Relaxed structures: P63/mmc AgCoO2(0001) on P42/mnm SnO2(101)

4 cells of AgCoO2(0001) on 1 of SnO2(101), with [1-100] along [010]; the film is strained by +0.4% and −3.8% in the plane and +0.9% along its normal. The learned potential PET-MAD placed the film on the substrate, for up to three pairs of terminations. DFT then relaxed up to 6 Å on each side of the interface, with the rest of the substrate held and the rest of the film rigid, and the same atoms of each slab alone.

The interface (16 Ag, 16 Co, 60 O and 14 Sn atoms), relaxed in r2SCAN+rVV10:
106
Lattice="4.7519 0 0 0 5.7317 0 0 0 56" pbc="T T F"
O 0.876 0.989 6.583
O 1.494 3.851 6.582
Sn 2.195 2.227 7.456
Sn 0.182 5.092 7.456
O 3.286 0.513 8.154
O 3.84 3.379 8.156
O 1.455 2.027 9.337
O 0.92 4.892 9.338
Sn 2.407 0.357 10.063
Sn 4.72 3.222 10.063
O 3.825 1.568 10.884
O 3.3 4.433 10.882
O 1.452 0.232 11.911
O 0.923 3.098 11.911
Sn 0 1.436 12.723
Sn 2.376 4.302 12.723
O 3.3 2.64 13.536
O 3.828 5.506 13.536
O 0.923 1.306 14.568
O 1.452 4.172 14.568
Sn 2.376 2.51 15.38
Sn 0 5.376 15.38
O 3.3 0.848 16.192
O 3.828 3.714 16.192
O 1.452 2.38 17.225
O 0.923 5.246 17.225
Sn 2.376 0.718 18.037
Sn 0 3.584 18.037
O 3.828 1.922 18.849
O 3.3 4.788 18.849
O 1.462 0.591 19.887
O 0.915 3.457 19.887
Sn 0.002 1.786 20.687
Sn 2.376 4.652 20.687
O 3.842 0.114 21.49
O 3.289 2.981 21.49
O 0.898 1.67 22.564
O 1.481 4.535 22.563
Sn 2.425 2.829 23.345
Sn 4.708 5.694 23.344
O 3.291 1.197 24.187
O 3.841 4.064 24.19
Ag 1.985 0.006 25.441
Ag 0.398 2.88 25.453
O 3.571 0.63 27.276
O 1.203 2.091 27.273
O 3.583 3.504 27.27
O 1.199 4.947 27.27
Co 1.98 0.641 28.25
Co 4.343 2.069 28.238
Co 1.989 3.507 28.231
Co 4.342 4.942 28.225
O 0.367 0.639 29.218
O 2.746 2.079 29.215
O 0.375 3.508 29.211
O 2.75 4.941 29.214
Ag 0.375 0.643 31.322
Ag 2.751 2.076 31.322
Ag 0.375 3.509 31.322
Ag 2.751 4.942 31.322
O 0.368 0.645 33.438
O 2.744 2.078 33.438
O 0.368 3.51 33.438
O 2.744 4.943 33.438
Co 1.971 0.645 34.411
Co 4.347 2.078 34.411
Co 1.971 3.511 34.411
Co 4.347 4.944 34.411
O 3.574 0.645 35.385
O 1.198 2.078 35.385
O 3.574 3.511 35.385
O 1.198 4.944 35.385
Ag 3.567 0.647 37.5
Ag 1.191 2.08 37.5
Ag 3.567 3.513 37.5
Ag 1.191 4.946 37.5
O 3.576 0.647 39.615
O 1.2 2.08 39.615
O 3.576 3.513 39.615
O 1.2 4.946 39.615
Co 1.973 0.646 40.588
Co 4.349 2.079 40.588
Co 1.973 3.512 40.588
Co 4.349 4.944 40.588
O 0.369 0.645 41.56
O 2.745 2.078 41.56
O 0.369 3.511 41.56
O 2.745 4.944 41.56
Ag 0.375 0.643 43.677
Ag 2.751 2.076 43.677
Ag 0.375 3.509 43.677
Ag 2.751 4.942 43.677
O 0.386 0.643 45.775
O 2.735 2.076 45.791
O 0.386 3.509 45.775
O 2.735 4.942 45.791
Co 4.352 2.077 46.718
Co 4.352 4.943 46.718
Co 1.979 0.643 46.768
Co 1.979 3.509 46.768
O 3.607 0.644 47.686
O 1.178 2.076 47.728
O 3.607 3.51 47.686
O 1.178 4.942 47.728
Ag 0.288 0.657 49.442
Ag 0.288 3.523 49.442

The strained slab of P63/mmc AgCoO2(0001) alone (16 Ag, 16 Co and 32 O atoms), relaxed in r2SCAN+rVV10:
64
Lattice="4.7519 0 0 0 5.7317 0 0 0 38.4" pbc="T T F"
Ag 0.473 3.421 7.212
Ag 2.849 4.999 7.212
O 3.581 0.603 8.972
O 1.205 2.085 8.972
O 3.588 3.512 8.991
O 1.212 4.908 8.991
Co 1.986 0.635 9.934
Co 4.362 2.054 9.934
Co 1.981 3.487 9.962
Co 4.357 4.933 9.962
O 0.381 0.637 10.92
O 2.756 2.052 10.92
O 0.378 3.483 10.934
O 2.754 4.937 10.934
Ag 0.38 0.628 13.039
Ag 2.756 2.061 13.039
Ag 0.38 3.494 13.039
Ag 2.756 4.926 13.039
O 0.373 0.629 15.155
O 2.749 2.062 15.155
O 0.373 3.495 15.155
O 2.749 4.928 15.155
Co 1.976 0.63 16.128
Co 4.352 2.063 16.128
Co 1.976 3.496 16.128
Co 4.352 4.929 16.128
O 3.579 0.63 17.102
O 1.203 2.063 17.102
O 3.579 3.496 17.102
O 1.203 4.928 17.102
Ag 3.572 0.632 19.217
Ag 1.196 2.065 19.217
Ag 3.572 3.498 19.217
Ag 1.196 4.931 19.217
O 3.581 0.632 21.332
O 1.205 2.065 21.332
O 3.581 3.498 21.332
O 1.205 4.93 21.332
Co 1.978 0.631 22.305
Co 4.354 2.064 22.305
Co 1.978 3.497 22.305
Co 4.354 4.929 22.305
O 0.374 0.63 23.278
O 2.75 2.063 23.278
O 0.374 3.496 23.278
O 2.75 4.928 23.278
Ag 0.38 0.628 25.394
Ag 2.756 2.061 25.394
Ag 0.38 3.494 25.394
Ag 2.756 4.926 25.394
O 0.391 0.628 27.492
O 2.74 2.061 27.508
O 0.391 3.494 27.492
O 2.74 4.927 27.508
Co 4.356 2.062 28.435
Co 4.356 4.928 28.435
Co 1.984 0.628 28.485
Co 1.984 3.494 28.485
O 3.612 0.629 29.403
O 1.183 2.061 29.445
O 3.612 3.495 29.403
O 1.183 4.927 29.445
Ag 0.293 0.642 31.159
Ag 0.293 3.508 31.159
